Relaxed crystal structures

K3Ag2 (C2/c), relaxed in r2SCAN:
{"group": "C2/c", "cell": {"a": 9.448, "b": 9.227, "c": 9.275, "beta": 110.01}, "sites": [["K", "4e", 0, 0.1717, 0.25], ["K", "8f", 0.2056, 0.4559, 0.9727], ["Ag", "8f", 0.093, 0.211, 0.6618]]}

K2Ag (I4/mcm), no spin, relaxed in r2SCAN:
{"group": "I4/mcm", "cell": {"a": 8.37, "c": 7.589}, "sites": [["K", "8h", 0.1917, 0.6917, 0], ["Ag", "4a", 0, 0, 0.25]]}

K2Ag2Au (Immm), relaxed in r2SCAN:
{"group": "Immm", "cell": {"a": 4.911, "b": 5.568, "c": 10.278}, "sites": [["K", "4i", 0, 0, 0.3047], ["Ag", "4g", 0, 0.2523, 0], ["Au", "2b", 0, 0.5, 0.5]]}

KAu2 (Fd-3m), relaxed in PBEsol:
{"group": "Fd-3m", "origin": 2, "cell": {"a": 8.052}, "sites": [["K", "8b", 0.375, 0.375, 0.375], ["Au", "16c", 0, 0, 0]]}

K13Na2Te (P-3m1), relaxed in r2SCAN:
{"group": "P-3m1", "cell": {"a": 4.941, "c": 53.409}, "sites": [["Te", "1a", 0, 0, 0], ["Na", "2d", "1/3", "2/3", 0.0197], ["K", "2c", 0, 0, 0.0727], ["K", "2d", "2/3", "1/3", 0.1423], ["K", "2d", "1/3", "2/3", 0.2136], ["K", "2c", 0, 0, 0.2853], ["K", "2d", "2/3", "1/3", 0.3569], ["K", "2d", "1/3", "2/3", 0.4285], ["K", "1b", 0, 0, 0.5]]}

K7LiTe (P-6m2), relaxed in r2SCAN:
{"group": "P-6m2", "cell": {"a": 4.736, "c": 28.646}, "sites": [["Te", "1c", "1/3", "2/3", 0], ["Li", "1e", "2/3", "1/3", 0], ["K", "2g", 0, 0, 0.0861], ["K", "2h", "1/3", "2/3", 0.2245], ["K", "2i", "2/3", "1/3", 0.3629], ["K", "1b", 0, 0, 0.5]]}

K3LiTe (P-6m2), relaxed in r2SCAN:
{"group": "P-6m2", "cell": {"a": 4.724, "c": 13.033}, "sites": [["Te", "1c", "1/3", "2/3", 0], ["Li", "1e", "2/3", "1/3", 0], ["K", "2g", 0, 0, 0.1901], ["K", "1d", "1/3", "2/3", 0.5]]}

KHg2 (Imma), relaxed in PBEsol:
{"group": "Imma", "cell": {"a": 8.029, "b": 5.169, "c": 8.671}, "sites": [["K", "4e", 0, 0.25, 0.6968], ["Hg", "8i", 0.1888, 0.25, 0.0871]]}

K8LiTe (P3m1), relaxed in r2SCAN:
{"group": "P3m1", "cell": {"a": 4.742, "c": 32.52}, "sites": [["Te", "1b", "1/3", "2/3", 0], ["Li", "1c", "2/3", "1/3", 0], ["K", "1a", 0, 0, 0.0759], ["K", "1b", "1/3", "2/3", 0.1988], ["K", "1c", "2/3", "1/3", 0.3199], ["K", "1a", 0, 0, 0.4403], ["K", "1b", "1/3", "2/3", 0.5597], ["K", "1c", "2/3", "1/3", 0.6801], ["K", "1b", "1/3", "2/3", 0.8012], ["K", "1a", 0, 0, 0.9241]]}

K7Na2LiTe (P-6m2), relaxed in r2SCAN:
{"group": "P-6m2", "cell": {"a": 4.649, "c": 34.959}, "sites": [["Te", "1c", "1/3", "2/3", 0], ["Li", "1e", "2/3", "1/3", 0], ["Na", "2g", 0, 0, 0.0596], ["K", "2h", "1/3", "2/3", 0.1581], ["K", "2i", "2/3", "1/3", 0.2729], ["K", "2g", 0, 0, 0.3864], ["K", "1d", "1/3", "2/3", 0.5]]}

K8LiTe (P4/nmm), relaxed in r2SCAN:
{"group": "P4/nmm", "origin": 2, "cell": {"a": 4.856, "c": 52.888}, "sites": [["Li", "2a", 0.75, 0.25, 0], ["Te", "2c", 0.25, 0.25, 0.029], ["K", "2c", 0.25, 0.25, 0.952], ["K", "2c", 0.25, 0.25, 0.1001], ["K", "2c", 0.25, 0.25, 0.84], ["K", "2c", 0.25, 0.25, 0.222], ["K", "2c", 0.25, 0.25, 0.7163], ["K", "2c", 0.25, 0.25, 0.3456], ["K", "2c", 0.25, 0.25, 0.593], ["K", "2c", 0.25, 0.25, 0.469]]}

K8LiTe (P-3m1), relaxed in r2SCAN:
{"group": "P-3m1", "cell": {"a": 4.751, "c": 64.754}, "sites": [["K", "1a", 0, 0, 0], ["Te", "2d", "1/3", "2/3", 0.037], ["Li", "2d", "2/3", "1/3", 0.0367], ["K", "2c", 0, 0, 0.0749], ["K", "2d", "1/3", "2/3", 0.1365], ["K", "2d", "2/3", "1/3", 0.1975], ["K", "2c", 0, 0, 0.2583], ["K", "2d", "1/3", "2/3", 0.3187], ["K", "2d", "2/3", "1/3", 0.3793], ["K", "2d", "1/3", "2/3", 0.4395], ["K", "1b", 0, 0, 0.5]]}

K8LiTe (R3m), relaxed in r2SCAN:
{"group": "R3m", "cell": {"a": 4.74, "c": 97.45}, "sites": [["Te", "3a", 0, 0, 0.6667], ["Li", "3a", 0, 0, 0.3334], ["K", "3a", 0, 0, 0.0253], ["K", "3a", 0, 0, 0.7327], ["K", "3a", 0, 0, 0.4398], ["K", "3a", 0, 0, 0.1467], ["K", "3a", 0, 0, 0.8531], ["K", "3a", 0, 0, 0.56], ["K", "3a", 0, 0, 0.2671], ["K", "3a", 0, 0, 0.9748]]}
